Relaxed structures: P63/mmc Na3As(0001) on P-3m1 CaZn2As2(0001)

3 cells of Na3As(0001) on 4 of CaZn2As2(0001), with [01-10] along [11-20]; the film is strained by −4.7% and −4.7% in the plane and +1.2% along its normal. The learned potential PET-MAD placed the film on the substrate, for up to three pairs of terminations. DFT then relaxed up to 6 Å on each side of the interface, with the rest of the substrate held and the rest of the film rigid, and the same atoms of each slab alone.

The interface (47 As, 16 Ca, 45 Na and 32 Zn atoms), relaxed in r2SCAN+rVV10:
140
Lattice="8.2672 0 0 -4.1336 7.1596 0 0 0 61.44" pbc="T T F"
Zn 2.067 1.195 6.533
Zn 6.2 1.195 6.533
Zn 0 4.774 6.533
Zn 4.134 4.774 6.533
As -0.003 2.387 6.906
As 4.131 2.387 6.906
As -2.07 5.967 6.906
As 2.064 5.967 6.906
Ca 0.002 0.005 8.846
Ca 4.136 0.005 8.846
Ca -2.064 3.585 8.846
Ca 2.069 3.585 8.846
As 2.067 1.193 10.647
As 6.2 1.193 10.647
As 0 4.773 10.647
As 4.133 4.773 10.647
Zn 0 2.386 11.414
Zn 4.134 2.386 11.414
Zn -2.067 5.966 11.414
Zn 2.067 5.966 11.414
Zn 2.067 1.193 13.229
Zn 6.2 1.193 13.229
Zn 0 4.773 13.229
Zn 4.134 4.773 13.229
As 0 2.386 14.001
As 4.134 2.386 14.001
As -2.067 5.966 14.001
As 2.067 5.966 14.001
Ca 0 0 15.803
Ca 4.134 0 15.803
Ca -2.067 3.58 15.803
Ca 2.067 3.58 15.803
As 2.067 1.193 17.605
As 6.2 1.193 17.605
As 0 4.773 17.605
As 4.134 4.773 17.605
Zn 0 2.386 18.377
Zn 4.134 2.386 18.377
Zn -2.067 5.966 18.377
Zn 2.067 5.966 18.377
Zn 2.067 1.193 20.191
Zn 6.2 1.193 20.191
Zn 0 4.773 20.191
Zn 4.134 4.773 20.191
As 0 2.386 20.964
As 4.134 2.386 20.964
As -2.067 5.966 20.964
As 2.067 5.966 20.964
Ca 0 0 22.765
Ca 4.134 0 22.765
Ca -2.067 3.58 22.765
Ca 2.067 3.58 22.765
As 2.067 1.193 24.568
As 6.2 1.193 24.568
As 0 4.773 24.568
As 4.134 4.773 24.568
Zn 0 2.386 25.34
Zn 4.134 2.386 25.34
Zn -2.067 5.966 25.34
Zn 2.067 5.966 25.34
Zn 2.067 1.193 27.154
Zn 6.2 1.193 27.154
Zn 0 4.773 27.154
Zn 4.134 4.773 27.154
As -0.003 2.387 27.922
As 4.137 2.383 27.934
As -2.062 5.966 27.899
As 2.073 5.968 27.92
Ca -2.061 3.648 29.686
Ca 2.031 3.623 29.717
Ca -4.091 7.13 29.71
Ca -0.012 7.076 29.727
As 2.129 1.147 31.432
As 6.218 1.138 31.519
Zn 4.149 2.432 31.653
As 3.974 4.894 31.669
As -0.178 4.743 31.822
Zn 0.122 2.347 31.875
Zn 1.803 6.032 32.762
Zn -2.347 4.367 33.069
Na -0.939 7.065 33.72
Na 2.661 3.412 33.856
Na 6.696 1.617 34.242
Na 4.295 6.393 34.53
Na 0.022 4.034 35.091
As 1.517 6.362 35.348
As 5.501 3.943 35.449
As 1.418 1.58 35.657
Na 4.189 1.541 36.103
Na 2.775 4.139 36.83
Na -1.639 6.267 36.835
Na 7.234 1.318 37.043
Na 1.344 6.272 38.437
Na 1.52 1.625 38.53
Na 5.627 3.877 38.455
Na 4.203 1.539 39.982
As 6.957 1.537 39.983
Na 0.069 3.925 39.982
As 2.824 3.923 39.983
As -1.31 6.31 39.983
Na 4.203 6.312 39.982
Na 1.446 1.538 41.491
Na 5.58 3.925 41.491
Na 1.446 6.311 41.491
Na 6.956 1.538 42.986
Na 2.822 3.925 42.986
Na -1.311 6.311 42.986
As 1.45 1.539 44.496
Na 4.202 1.538 44.496
Na 0.068 3.925 44.496
As 5.583 3.926 44.496
As 1.449 6.312 44.496
Na 4.202 6.311 44.496
Na 6.958 1.538 46.008
Na 2.824 3.924 46.008
Na -1.309 6.311 46.008
Na 1.447 1.538 47.503
Na 5.581 3.924 47.503
Na 1.447 6.311 47.503
Na 4.203 1.539 49.015
As 6.957 1.537 49.016
Na 0.069 3.925 49.015
As 2.824 3.923 49.016
As -1.31 6.31 49.016
Na 4.203 6.312 49.015
Na 1.453 1.535 50.515
Na 5.587 3.922 50.515
Na 1.453 6.309 50.515
Na 6.964 1.533 51.99
Na 2.831 3.92 51.99
Na -1.303 6.306 51.99
Na 4.204 1.533 53.427
Na 0.071 3.919 53.427
Na 4.204 6.306 53.427
As 1.448 1.53 53.521
As 5.581 3.917 53.521
As 1.448 6.303 53.521
Na 6.96 1.535 54.995
Na 2.826 3.921 54.995
Na -1.307 6.308 54.995

The strained slab of P63/mmc Na3As(0001) alone (15 As and 45 Na atoms), relaxed in r2SCAN+rVV10:
60
Lattice="8.2672 0 0 -4.1336 7.1596 0 0 0 34.56" pbc="T T F"
Na 6.662 1.547 6.786
Na 2.975 3.633 6.781
Na -1.134 6.558 6.784
Na 0.08 3.918 8.05
Na 4.211 6.304 7.956
As 1.475 1.526 8.238
As 5.576 3.903 8.236
As 1.448 6.326 8.237
Na 4.21 1.532 8.82
Na 7.131 1.501 9.747
Na 2.775 4.077 9.747
Na -1.409 6.174 9.747
Na 1.496 1.547 11.26
Na 5.579 3.879 11.261
Na 1.425 6.336 11.262
Na 4.211 1.536 12.773
As 6.966 1.534 12.774
Na 0.077 3.922 12.773
As 2.832 3.921 12.774
As -1.301 6.307 12.774
Na 4.211 6.309 12.773
Na 1.454 1.535 14.282
Na 5.588 3.922 14.282
Na 1.454 6.308 14.282
Na 6.965 1.535 15.777
Na 2.831 3.921 15.777
Na -1.302 6.308 15.777
As 1.458 1.536 17.287
Na 4.21 1.535 17.287
Na 0.077 3.922 17.287
As 5.592 3.923 17.287
As 1.458 6.309 17.287
Na 4.21 6.308 17.287
Na 6.966 1.535 18.799
Na 2.833 3.921 18.799
Na -1.301 6.308 18.799
Na 1.456 1.535 20.294
Na 5.589 3.921 20.294
Na 1.456 6.308 20.294
Na 4.211 1.536 21.805
As 6.966 1.534 21.806
Na 0.077 3.922 21.805
As 2.832 3.921 21.806
As -1.301 6.307 21.806
Na 4.211 6.309 21.805
Na 1.462 1.532 23.306
Na 5.595 3.919 23.306
Na 1.462 6.305 23.306
Na 6.973 1.53 24.781
Na 2.839 3.917 24.781
Na -1.294 6.303 24.781
Na 4.213 1.53 26.218
Na 0.079 3.916 26.218
Na 4.213 6.303 26.218
As 1.456 1.527 26.312
As 5.59 3.914 26.312
As 1.456 6.3 26.312
Na 6.968 1.532 27.786
Na 2.835 3.918 27.786
Na -1.299 6.305 27.786
